Relaxed structures: amorphous Ta48La30Y13Si9 oxide

A learned potential made each cell by melting and quenching, and DFT then relaxed it at 0 K.

A cell of the glass, with its volume free (La10O67Si3Ta16Y4), relaxed in r2SCAN+rVV10:
100
Lattice="11.2028 0 0 0 11.2028 0 0 0 11.2028" pbc="T T T"
O 2.883 2.548 0.149
O 8.385 1.248 0.183
O 0.215 5.583 0.213
O 2.543 8.784 0.272
O 10.866 11.073 0.594
O 4.48 4.8 0.71
Si 3.76 6.333 0.74
O 10.969 2.641 0.767
O 9.026 4.722 0.864
Ta 1.116 9.758 0.868
O 5.126 7.236 0.962
O 2.407 0.054 1.233
O 6.732 3.748 1.326
La 9.938 7.151 1.347
O 7.579 6.868 1.401
Ta 9.665 1.083 1.462
O 6.468 9.683 1.539
O 4.858 1.506 1.569
Y 1.656 2.116 1.942
O 2.644 6.425 1.856
Ta 4.862 3.348 1.997
Si 8.168 3.954 2.032
Ta 6.388 8.035 2.293
O 0.63 8.748 2.338
O 9.064 2.695 2.55
O 8.536 0.015 2.57
O 3.13 3.576 2.687
O 11.109 0.84 3.035
O 8.381 8.61 3.071
La 4.437 10.884 3.072
O 4.58 8.497 3.25
O 8.081 4.786 3.41
O 10.591 6.304 3.393
Y 1.559 6.915 3.616
Si 8.211 10.146 3.696
O 2.547 0.922 3.814
O 5.447 3.55 3.796
O 0.981 2.954 3.96
O 6.36 7.018 4.137
O 6.649 10.141 4.226
La 10.286 4.096 4.417
O 3.668 5.911 4.541
Ta 0.811 1.033 4.682
Ta 4.541 7.49 4.905
O 9.233 10.151 4.947
La 3.091 3.621 5.057
Y 6.698 4.88 5.057
La 9.348 7.753 5.096
O 2.712 8.362 5.067
O 1.181 5.248 5.192
O 4.597 0.114 5.499
O 0.745 10.481 5.506
O 0.355 7.491 5.683
O 8.775 5.598 5.808
O 10.669 1.846 5.916
Ta 6.14 10.558 6.222
O 7.38 0.696 6.257
O 1.934 1.828 6.274
O 5.063 8.647 6.404
O 5.526 6.226 6.457
Ta 1.44 9.005 6.499
O 7.587 8.879 6.763
O 4.882 2.613 6.957
O 10.72 4.234 7.044
Ta 0.892 5.915 6.97
O 7.541 3.77 7.114
La 9.444 0.051 7.176
O 2.19 4.627 7.444
O 2.75 9.882 7.442
Ta 6.389 7.603 7.515
Y 3.574 0.751 7.569
Ta 0.691 2.574 7.743
Ta 8.979 4.992 7.701
O 1.915 7.36 7.716
O 10.989 9.194 7.673
O 10.374 6.561 7.999
O 5.551 10.676 8.031
Ta 6.255 2.696 8.249
O 7.684 6.342 8.171
O 10.885 1.302 8.52
O 2.323 2.22 8.634
O 7.535 1.455 8.786
O 5.796 7.875 9.238
Ta 10.06 8.34 9.249
O 8.834 9.732 9.198
O 5.822 4.18 9.311
O 0.54 3.806 9.375
O 4.845 1.668 9.537
O 9.072 4.313 9.477
La 3.542 8.74 9.483
La 3.277 4.115 9.623
O 2.574 11.061 9.666
O 9.004 7.179 10.29
La 6.951 10.956 10.304
O 3.371 6.417 10.356
La 6.913 5.831 10.674
O 11.2 8.703 10.692
Ta 3.627 0.783 10.838
Ta 10.565 4.117 10.823
O 4.781 10.5 10.993

A cell of the glass, with its volume free (La10O67Si3Ta16Y4), relaxed in r2SCAN+rVV10:
100
Lattice="11.2065 0 0 0 11.2065 0 0 0 11.2065" pbc="T T T"
Ta 8.863 1.621 0.132
O 10.413 2.706 0.107
O 10.94 8.774 0.274
O 2.583 9.064 0.326
La 1.543 2.511 0.701
Ta 6.871 9.97 0.705
O 5.051 9.681 0.781
O 7.657 2.578 1.173
O 8.304 8.691 1.356
Ta 10.586 10.312 1.403
O 0.982 11.171 1.383
La 5.509 4.103 1.544
Si 11.132 5.827 1.483
O 3.076 4.333 1.688
O 1.127 6.947 1.693
Y 3.274 10.763 1.679
O 9.358 0.605 1.889
O 9.776 6.512 2.015
O 7.021 5.69 2.344
O 0.407 4.562 2.433
O 6.922 10.741 2.542
O 2.711 1.533 2.686
Ta 7.964 7.18 2.728
O 5.491 2.252 3.034
O 9.196 3.62 3.113
O 10.607 9.523 3.143
La 7.872 1.687 3.354
O 6.501 8.253 3.364
Ta 2.566 4.795 3.458
O 4.325 10.231 3.505
O 0.108 1.642 3.794
O 2.143 6.466 4.008
Ta 6.032 9.953 4.135
Ta 10.606 3.554 4.215
La 0.035 7.375 4.214
O 4.212 4.566 4.28
Ta 1.979 1.443 4.41
O 8.744 7.029 4.387
O 1.561 3.528 4.496
Si 5.207 1.909 4.585
O 1.738 10.796 4.702
O 6.122 0.61 4.876
La 10.57 10.924 5.148
O 3.768 1.6 5.231
O 10.456 5.162 5.157
O 7.894 10.133 5.24
O 9.517 2.346 5.427
O 5.946 3.114 5.413
O 5.239 9.131 5.799
O 10.039 8.698 5.982
O 6.389 5.887 6.074
Ta 4.963 4.51 6.248
O 4.049 6.303 6.31
O 1.454 1.54 6.421
Y 8.638 6.087 6.386
O 1.121 7.424 6.466
Ta 5.438 7.545 6.883
La 3.122 10.4 6.885
O 3.244 3.888 7.04
O 9.332 0.228 7.142
O 7.423 7.974 7.095
Ta 8.039 9.827 7.12
O 7.153 1.878 7.218
Ta 8.919 2.264 7.306
O 8.851 4.142 7.444
O 0.752 10.064 7.424
O 0.808 4.505 7.605
Ta 11.064 8.277 7.561
Ta 1.729 2.861 7.841
O 3.888 8.341 7.855
O 5.64 4.239 8.035
La 2.428 6.176 7.983
O 6.638 10.562 7.977
O 9.96 6.723 8.095
O 10.861 2.218 8.171
O 3.387 1.529 8.442
O 9.466 9.324 8.537
O 5.643 6.813 8.68
Y 10.765 0.071 8.93
La 5.97 1.532 9.088
O 0.812 7.926 9.258
O 3.87 10.45 9.319
O 8.572 2.061 9.428
La 10.339 4.321 9.366
O 1.683 3.296 9.72
Ta 6.256 5.197 9.707
O 1.433 0.483 9.843
Si 3.03 0.561 9.759
O 8.092 5.514 9.926
Y 4.59 8.332 10.158
O 2.876 6.74 10.272
La 8.993 7.737 10.286
O 6.883 8.759 10.391
O 5.912 3.495 10.5
O 9.741 11.027 10.856
O 7.103 0.372 10.987
O 11.14 5.815 11.059
O 5.474 6.062 11.14
Ta 1.457 7.691 11.103
O 3.547 1.127 11.201

A cell of the glass, with its volume free (La10O66Si3Ta15Y5), relaxed in r2SCAN+rVV10:
99
Lattice="11.044 0 0 0 11.044 0 0 0 11.044" pbc="T T T"
O 8.18 8.15 0.012
O 3.154 8.794 0.04
O 10.564 3.53 0.174
O 0.577 8.529 0.245
Ta 7.674 10.025 0.177
Ta 0.018 1.571 0.376
O 6.89 0.776 0.553
O 1.755 2.382 0.725
O 5.372 4.938 0.689
O 4.557 2.288 0.843
La 7.127 3.222 0.914
O 5.839 9.249 0.943
Ta 10.63 5.318 1.071
Y 6.774 6.848 1.079
Ta 1.704 9.747 1.114
O 1.541 5.498 1.201
O 8.594 5.155 1.326
O 3.169 0.064 1.389
O 9.354 1.68 1.404
Y 3.255 4.11 1.439
O 0.322 0.021 1.531
Y 5.305 0.231 2.13
O 8.38 10.179 2.059
Si 8.671 0.676 2.497
O 10.472 6.582 2.507
O 10.719 3.943 2.821
O 7.93 7.592 2.801
O 1.721 8.899 2.763
O 7.33 1.436 3.013
O 5.376 7.091 3.142
O 6.808 4.313 3.194
O 3.942 5.179 3.163
La 10.092 8.723 3.478
O 2.454 3.004 3.604
Y 8.752 5.486 3.633
O 9.7 0.353 3.697
O 5.464 9.832 3.779
La 2.83 7.132 3.903
O 4.569 1.252 3.988
Ta 6.643 8.381 4.096
Ta 0.631 3.571 4.337
Ta 5.528 5.272 4.283
Si 3.658 2.446 4.584
O 0.358 1.804 4.912
O 6.988 6.498 4.894
O 8.202 9.118 4.903
O 4.765 3.576 4.995
O 1.551 5.162 5.063
O 9.603 6.817 5.091
Si 10.361 0.578 5.167
La 7.015 2.127 5.245
O 1.006 7.654 5.332
O 0.082 10.201 5.419
O 10.277 4.363 5.468
O 4.305 6.141 5.654
O 3.117 1.985 6.023
O 6.922 4.327 5.974
O 5.867 8.471 5.993
O 9.159 1.075 6.107
Ta 0.056 6.138 6.15
La 4.392 10.687 6.064
O 3.117 8.527 6.15
O 6.268 0.68 6.73
Y 8.129 7.598 6.678
Ta 1.159 9.074 6.854
Ta 4.622 7.408 7.107
O 10.572 7.748 7.211
O 2.24 10.77 7.233
La 2.981 3.851 7.505
O 0.812 2.48 7.575
O 0.88 5.354 7.736
O 8.859 5.607 7.714
Ta 7.219 4.571 7.828
O 6.248 6.494 7.785
O 8.417 9.137 8.027
O 10.992 10.426 8.03
La 8.234 0.277 8.143
O 8.135 2.967 8.187
O 5.265 4.035 8.282
O 4.501 8.913 8.329
Ta 1.176 0.842 8.426
O 3.711 6.227 8.373
O 1.57 8.345 8.501
La 10.321 3.925 8.808
O 2.846 1.941 9.058
La 10.046 8.432 9.507
O 10.6 1.589 9.569
O 6.578 9.979 9.614
Ta 5.083 5.33 9.791
O 7.023 4.872 9.886
La 2.024 6.789 10.139
O 4.33 11.034 10.115
O 3.333 4.594 10.222
Ta 4.886 9.199 10.188
O 9.219 10.58 10.347
O 1.494 0.238 10.366
O 10.671 6.061 10.368
O 5.232 7.19 10.366
Ta 3.257 1.329 10.859

A cell of the glass, with its volume free (La10O67Si3Ta16Y4), relaxed in r2SCAN+rVV10:
100
Lattice="11.2287 0 0 0 11.2287 0 0 0 11.2287" pbc="T T T"
O 2.377 3.467 0.116
O 7.226 4.005 0.072
O 6.665 8.713 0.091
Ta 5.057 9.875 0.291
O 11.049 1.818 0.495
Ta 1.303 5.055 0.521
Si 4.615 6.665 0.821
Ta 7.88 7.475 0.825
O 9.639 8.397 0.776
O 8.792 10.771 0.846
Ta 9.149 1.407 0.932
O 3.563 10.798 1.046
O 6.183 6.283 1.119
O 4.291 8.219 1.192
O 0.77 6.809 1.277
O 7.185 1.734 1.494
O 3.54 5.641 1.497
Ta 7.751 4.343 1.798
O 0.469 9.801 1.774
O 9.265 3.132 2.012
O 8.599 5.975 2.002
O 6.01 10.621 2.085
Ta 9.867 9.831 2.222
Ta 0.344 2.291 2.44
O 1.055 4.119 2.375
O 10.216 0.662 2.549
O 7.852 8.689 2.537
Si 6.329 0.923 2.606
O 2.001 1.563 2.692
Ta 1.05 7.977 2.732
O 4.934 1.66 2.83
La 3.806 3.66 2.758
O 6.442 4.211 3.134
O 10.526 8.25 3.397
La 3.517 10.955 3.482
O 2.43 8.976 3.558
Ta 7.116 9.737 3.92
O 7.181 0.555 3.951
O 1.369 6.653 3.974
O 9.172 10.213 4.086
O 10.945 2.545 4.168
O 5.362 9.611 4.475
O 4.242 3.993 4.913
La 0.511 4.684 4.981
La 9.384 1.176 5.387
Y 6.245 4.928 5.395
O 7.604 8.548 5.37
Y 9.86 8.442 5.524
O 5.245 6.979 5.625
La 2.862 7.811 5.717
O 3.102 0.37 5.793
O 10.109 6.225 5.757
O 1.868 2.974 6.028
O 7.442 2.998 6.027
O 2.375 5.558 6.13
O 0.642 8.938 6.357
O 0.218 0.751 6.617
O 10.301 3.659 6.744
Ta 6.049 8.374 6.719
Ta 3.435 4.134 6.757
O 9.598 10.307 6.794
O 7.624 5.947 6.863
O 4.368 9.172 6.944
Ta 2.004 1.294 6.973
Ta 9.347 5.234 7.223
O 5.175 4.665 7.313
O 6.76 10.182 7.381
Si 7.599 2.568 7.584
O 8.808 1.456 7.668
O 3.705 2.252 7.673
Ta 0.063 10.15 7.757
O 2.587 7.539 8.031
La 4.746 11.152 8.093
O 1.967 10.815 8.172
O 6.382 1.858 8.375
O 8.179 3.869 8.445
O 6.277 7.692 8.395
O 2.684 4.463 8.516
O 10.303 5.861 8.624
O 10.248 8.824 8.745
O 1.494 2.041 8.954
La 8.35 10.531 9.05
La 10.488 2.613 9.125
O 10.745 0.098 9.3
La 6.417 5.568 9.26
Ta 3.205 3.018 9.652
Ta 2.855 7.769 9.752
O 3.973 9.451 9.937
O 3.866 1.256 10.116
O 4.893 3.753 10.079
O 1.748 6.229 10.308
Y 10.713 7.301 10.252
O 1.351 8.822 10.315
O 8.579 1.636 10.394
O 4.401 6.65 10.406
O 8.401 6.717 10.448
O 6.105 11.057 10.378
Y 6.207 2.071 10.538
La 1.74 11.153 10.662
O 10.965 4.59 11.006

A cell of the glass, with its volume free (La10O67Si3Ta16Y4), relaxed in r2SCAN+rVV10:
100
Lattice="11.1951 0 0 0 11.1951 0 0 0 11.1951" pbc="T T T"
O 8.912 5.861 0.055
Y 1.936 7.142 0.059
O 9.866 0.576 0.177
O 4.154 6.687 0.285
Ta 10.198 4.461 0.418
O 9.096 9.206 0.382
O 1.336 10.9 0.367
Ta 8.216 1.526 0.55
O 7.176 11.159 0.591
O 0.292 8.509 0.658
O 2.564 3.955 0.863
O 8.354 3.577 0.968
O 3.086 8.945 1.21
O 4.308 0.322 1.321
O 6.349 2.163 1.516
O 11.09 2.855 1.564
O 5.109 4.618 1.616
O 6.827 8.64 1.789
La 9.382 7.356 2.023
Ta 6.866 4.201 2.15
O 10.614 5.306 2.084
O 2.043 6.46 2.244
Si 5.468 1.005 2.286
La 4.746 7.165 2.433
O 7.292 5.957 2.533
O 8.846 1.71 2.599
Y 1.37 4.268 2.68
La 1.707 10.002 2.771
O 6.538 0.108 3.109
O 1.595 1.605 3.079
O 10.874 11.033 3.166
Ta 10.56 1.718 3.321
O 0.102 8.093 3.402
O 4.934 9.267 3.426
O 4.677 1.72 3.549
O 8.747 9.047 3.496
Si 1.385 7.141 3.603
Ta 6.868 9.407 3.722
O 6.775 3.713 3.931
O 2.535 8.126 4.141
O 11.125 3.398 4.28
O 3.02 3.654 4.259
Ta 2.942 1.573 4.377
O 1.085 5.783 4.451
O 3.031 10.912 4.525
O 4.39 6.268 4.832
O 6.544 7.911 4.849
O 9.18 5.406 4.913
O 9.774 1.196 5.046
Y 9.877 10.085 4.985
La 7.432 1.699 5.073
O 7.422 10.449 5.357
Ta 10.804 4.927 5.549
Ta 3.487 4.853 5.642
La 6.939 5.596 5.644
La 4.171 8.978 5.615
O 2.349 1.693 6.161
O 0.202 9.208 6.286
O 7.588 3.306 6.718
O 4.89 4.256 6.668
O 1.995 5.018 6.695
O 10.837 6.507 6.757
O 10.623 3.77 7.023
O 8.924 9.032 6.959
O 5.696 9.498 7.44
O 7.871 0.778 7.455
O 3.368 7.776 7.472
Ta 7.434 10.139 7.508
O 4.614 1.377 7.617
Ta 10.606 8.198 7.64
O 2.437 10.237 7.603
Ta 2.871 0.978 7.938
O 6.844 6.464 7.919
Y 9.2 2.561 8.197
Si 2.369 8.745 8.294
La 5.988 3.108 8.609
O 1.075 7.799 8.631
O 1.763 2.31 8.697
La 0.912 4.82 8.691
O 9.456 7.136 8.894
O 8.386 4.38 9.008
La 4.964 7.302 9.223
O 10.742 9.776 9.181
O 7.685 9.893 9.35
Ta 8.004 6.13 9.455
O 2.968 5.521 9.699
O 3.155 0.372 9.827
O 2.928 8.85 9.834
O 7.82 1.992 10.001
O 5.822 5.059 10.034
O 10.691 3.233 10.116
O 4.179 2.955 10.176
O 6.987 7.51 10.49
O 5.277 9.563 10.648
O 0.365 5.597 10.845
La 1.613 2.041 11.035
Ta 4.124 4.62 11.016
Ta 10.783 10.043 10.998
Ta 7.211 9.321 11.182
Ta 3.632 10.262 11.152

A cell of the glass, with its volume free (La9O67Si3Ta16Y5), relaxed in r2SCAN+rVV10:
100
Lattice="11.0742 0 0 0 11.0742 0 0 0 11.0742" pbc="T T T"
O 7.915 6.323 0.337
Ta 8.578 1.925 0.436
O 6.741 1.792 0.576
O 1.923 1.783 0.725
O 8.133 9.276 0.867
O 2.215 7.256 0.967
La 4.711 3.092 1.078
Ta 4.109 7.486 1.058
O 3.97 9.384 1.103
La 1.898 10.493 1.234
O 8.508 3.858 1.266
La 5.949 10.514 1.3
O 10.529 10.1 1.398
O 4.724 5.637 1.562
O 10.356 5.577 1.721
Ta 7.774 7.449 1.89
O 8.954 1.039 2.012
O 6.029 8.043 2.008
O 2.929 3.995 2.238
O 4.379 1.018 2.262
Ta 9.248 10.288 2.839
O 7.751 5.979 3.028
O 9.192 8.316 2.967
Ta 9.038 4.465 3.092
O 3.58 7.273 3.101
O 1.359 9.475 3.235
O 1.889 0.727 3.288
O 10.464 3.218 3.419
Ta 3.947 5.234 3.357
La 0.756 7.292 3.406
Y 1.534 2.896 3.483
O 7.439 10.439 3.519
O 5.229 3.91 3.616
O 4.308 9.787 3.776
Ta 3.796 0.634 4.07
O 10.138 0.119 4.196
O 8.001 3.527 4.296
O 2.277 5.181 4.419
O 10.026 5.645 4.421
O 3.359 2.354 4.837
O 5.084 6.349 4.8
Ta 4.133 8.178 4.771
O 5.536 0.786 4.892
Ta 0.914 10.572 4.855
O 11 8.886 5.065
O 2.361 7.925 5.253
O 6.139 8.714 5.333
O 0.668 1.617 5.352
Y 9.613 2.252 5.368
Ta 6.901 10.531 5.506
O 2.709 10.827 5.499
La 5.84 3.053 5.749
Si 9.474 5.769 5.945
O 7.765 1.269 5.973
O 8.227 6.822 5.976
O 8.513 9.91 6.243
Ta 6.306 6.878 6.406
O 9.194 4.303 6.622
La 2.059 6.111 6.784
O 10.648 6.436 6.818
O 4.394 7.668 6.792
La 2.172 2.018 7.034
Y 10.155 8.577 6.993
O 0.617 10.498 7.017
O 6.238 5.135 7.054
O 4.519 1.851 7.343
O 0.718 4.068 7.441
O 3.473 4.226 7.389
O 6.125 10.655 7.372
O 9.949 2.166 7.806
O 6.604 7.551 8.142
O 1.061 8.157 8.057
O 3.476 10.575 8.09
La 8.464 0.375 8.192
Ta 10.197 3.941 8.383
Ta 1.749 9.96 8.603
Ta 5.247 0.841 8.742
Y 4.824 8.803 8.778
O 6.78 1.863 8.911
O 9.204 9.29 8.939
Si 3.352 4.412 9.002
O 8.739 5.149 9.176
O 2.725 5.897 9.152
O 1.561 0.805 9.306
O 2.28 3.266 9.535
La 6.488 5.647 9.497
O 2.818 8.804 9.744
O 4.686 4.208 9.905
O 0.061 5.185 9.903
O 5.759 10.422 9.966
Y 1.218 7.181 10.103
O 3.987 1.432 10.226
O 0.528 9.686 10.232
Si 2.372 1.825 10.276
O 9.745 3.182 10.373
O 9.094 0.386 10.519
O 5.039 7.322 10.494
Ta 9.746 9.352 10.738
O 10.135 7.486 10.913
Ta 9.612 5.212 11.072
